Relaxed point defects in CaYSb2Pt2 (P-4m2)

Each is one defect in a periodic cell, named by the atoms that it adds and removes. Nearby atoms may have rearranged, and its site needn't be the most stable one. Unless it was free, the lattice is the bulk crystal's, which may come from another functional.

One Ca vacancy (Ca7Pt16Sb16Y8), relaxed in r2SCAN:
47
Lattice="0 -9.3462 6.6063 -9.3462 0 6.6063 -18.6924 -18.6924 13.2125" pbc="T T T"
Sb -4.673 -4.673 3.303
Y -2.323 -2.336 3.286
Pt -2.326 -4.68 4.884
Ca -9.346 -9.346 6.606
Sb -2.294 -7.052 6.606
Sb -7.013 -7.013 6.606
Ca -9.346 -4.663 6.613
Ca -4.673 -4.673 6.606
Sb -7.052 -2.294 6.606
Pt -4.666 -11.672 8.329
Pt -9.346 -11.691 8.354
Pt -9.346 -7.001 8.354
Sb -14.019 -14.019 9.909
Y -11.682 -11.669 9.927
Y -7.011 -11.669 9.927
Sb -14.013 -9.346 9.915
Y -11.682 -7.023 9.927
Sb -9.346 -4.667 9.903
Sb -9.346 -9.346 9.965
Pt -11.672 -14.012 11.49
Pt -7.02 -14.012 11.49
Pt -11.566 -9.346 11.586
Pt -7.126 -9.346 11.586
Sb -16.398 -16.398 13.213
Sb -11.679 -16.359 13.213
Ca -18.692 -14.03 13.219
Ca -14.019 -14.019 13.213
Sb -16.359 -11.679 13.213
Sb -11.64 -11.64 13.213
Ca -14.009 -9.346 13.206
Pt -18.692 -20.913 14.839
Pt -18.692 -16.472 14.839
Pt -14.026 -21.018 14.935
Pt -14.026 -16.366 14.935
Y -16.37 -21.028 16.498
Sb -23.372 -18.692 16.522
Sb -18.692 -18.692 16.46
Y -21.015 -16.357 16.498
Y -16.37 -16.357 16.498
Sb -18.692 -14.026 16.51
Pt -16.366 -23.373 18.096
Pt -21.037 -18.692 18.071
Pt -16.348 -18.692 18.071
Sb -21.025 -21.025 19.819
Ca -23.376 -18.692 19.812
Pt -23.358 -25.713 21.541
Y -25.703 -25.716 23.139

One Y vacancy (Ca8Pt16Sb16Y7), relaxed in r2SCAN:
47
Lattice="0 -9.3462 6.6063 -9.3462 0 6.6063 -18.6924 -18.6924 13.2125" pbc="T T T"
Y -2.337 -2.337 3.303
Pt -2.392 -4.733 4.833
Sb -2.676 -7.01 6.377
Ca -9.139 -4.549 6.529
Ca -4.881 -4.549 6.529
Sb -7.01 -7.01 6.562
Pt -9.295 -7.01 8.239
Pt -4.725 -7.01 8.239
Pt -9.286 -11.739 8.38
Pt -4.733 -11.739 8.38
Y -11.792 -7.01 9.68
Y -11.683 -11.683 9.909
Sb -9.341 -9.341 9.909
Sb -4.678 -9.341 9.909
Y -7.01 -7.01 9.909
Sb -9.341 -4.678 9.909
Y -7.01 -11.792 10.139
Pt -7.01 -14.727 11.023
Pt -11.627 -14.079 11.439
Pt -11.739 -9.286 11.439
Pt -16.356 -14.071 11.58
Sb -11.343 -16.356 12.983
Ca -18.485 -9.47 13.135
Ca -14.227 -9.47 13.135
Sb -11.683 -11.683 13.213
Ca -13.895 -18.485 13.29
Sb -16.356 -16.356 13.256
Ca -13.895 -14.227 13.29
Sb -16.356 -12.023 13.442
Pt -18.632 -20.973 14.986
Pt -14.079 -20.973 14.986
Pt -17.984 -16.356 15.402
Pt -14.727 -16.356 15.402
Y -20.92 -16.356 16.286
Sb -18.681 -18.681 16.516
Sb -14.031 -18.681 16.516
Sb -18.681 -14.031 16.516
Sb -14.031 -14.031 16.516
Y -16.356 -20.92 16.745
Pt -16.356 -17.984 17.629
Pt -20.973 -18.632 18.045
Pt -25.702 -18.641 18.186
Sb -21.029 -21.029 19.819
Ca -18.817 -27.831 19.896
Ca -18.817 -23.573 19.896
Sb -25.702 -20.689 20.048
Sb -23.371 -23.371 23.122

One Pt vacancy (Ca8Pt15Sb16Y8), relaxed in r2SCAN:
47
Lattice="0 -9.3462 6.6063 -9.3462 0 6.6063 -18.6924 -18.6924 13.2125" pbc="T T T"
Pt -2.308 -4.669 4.903
Sb -2.48 -7.01 6.525
Ca -9.346 -9.359 6.615
Sb -7.02 -7.01 6.557
Ca -9.346 -4.661 6.615
Ca -4.703 -4.649 6.603
Pt -4.673 -11.683 8.34
Pt -9.346 -7.01 8.313
Y -11.681 -11.686 9.919
Y -7.012 -11.686 9.919
Sb -9.346 -9.354 9.937
Y -11.681 -7.01 9.888
Y -7.011 -7.01 9.888
Sb -9.346 -13.961 9.973
Pt -11.697 -14.092 11.454
Pt -6.996 -14.092 11.454
Pt -11.654 -9.35 11.509
Pt -7.038 -9.35 11.509
Sb -16.212 -16.356 13.131
Sb -11.672 -16.356 13.164
Ca -13.989 -13.995 13.209
Sb -16.386 -11.725 13.223
Sb -11.652 -11.641 13.223
Ca -14.05 -9.37 13.209
Ca -18.692 -18.467 13.347
Ca -18.692 -14.244 13.347
Pt -18.692 -20.991 14.885
Pt -14.019 -21.029 14.946
Pt -14.046 -16.356 14.947
Pt -18.692 -11.721 14.885
Y -20.849 -16.356 16.357
Y -16.536 -16.356 16.357
Sb -18.692 -23.358 16.544
Y -21.027 -21.026 16.525
Y -16.358 -21.026 16.525
Sb -23.347 -18.67 16.515
Sb -14.038 -18.67 16.515
Sb -23.347 -14.041 16.515
Sb -14.038 -14.041 16.515
Sb -18.692 -18.75 16.579
Pt -16.384 -23.362 18.115
Pt -21.043 -18.62 18.061
Pt -16.342 -18.62 18.061
Sb -20.998 -21.071 19.829
Sb -25.733 -20.987 19.829
Ca -23.335 -18.716 19.816
Pt -23.339 -25.702 21.554

One Sb vacancy (Ca8Pt16Sb15Y8), relaxed in r2SCAN:
47
Lattice="0 -9.3462 6.6063 -9.3462 0 6.6063 -18.6924 -18.6924 13.2125" pbc="T T T"
Sb -4.673 -4.673 3.303
Pt -2.356 -4.634 4.847
Sb -6.993 -7.032 6.612
Ca -4.673 -4.673 6.606
Sb -7.032 -2.353 6.6
Ca -4.56 -9.346 6.67
Pt -9.346 -2.592 8.172
Pt -9.346 -11.626 8.32
Pt -9.346 -7.066 8.32
Pt -4.634 -11.702 8.366
Sb -14.019 -14.019 9.909
Sb -9.346 -14.011 9.91
Y -11.683 -11.683 9.909
Y -7.01 -11.683 9.909
Sb -14.011 -9.346 9.908
Sb -9.346 -9.346 9.909
Sb -4.681 -9.346 9.908
Y -11.683 -7.01 9.909
Y -7.01 -7.01 9.909
Sb -9.346 -4.681 9.91
Pt -11.702 -14.058 11.453
Pt -6.99 -14.058 11.453
Pt -11.626 -9.346 11.499
Pt -7.066 -9.346 11.499
Pt -16.101 -9.346 11.647
Ca -9.346 -14.132 13.149
Sb -11.699 -16.378 13.218
Sb -16.378 -16.34 13.207
Ca -14.019 -14.019 13.213
Sb -16.34 -11.661 13.218
Sb -11.661 -11.699 13.207
Ca -18.692 -18.692 13.337
Ca -14.132 -18.692 13.277
Pt -18.692 -16.101 14.778
Pt -14.058 -21.048 14.972
Pt -14.058 -16.336 14.972
Y -20.981 -20.981 16.516
Y -16.404 -20.981 16.516
Y -20.981 -16.404 16.516
Y -16.404 -16.404 16.516
Pt -16.336 -23.327 18.06
Pt -21.284 -18.692 18.253
Ca -18.692 -18.692 19.695
Sb -21.007 -25.686 19.813
Ca -18.692 -23.253 19.755
Sb -21.045 -21.007 19.825
Pt -23.327 -25.683 21.578
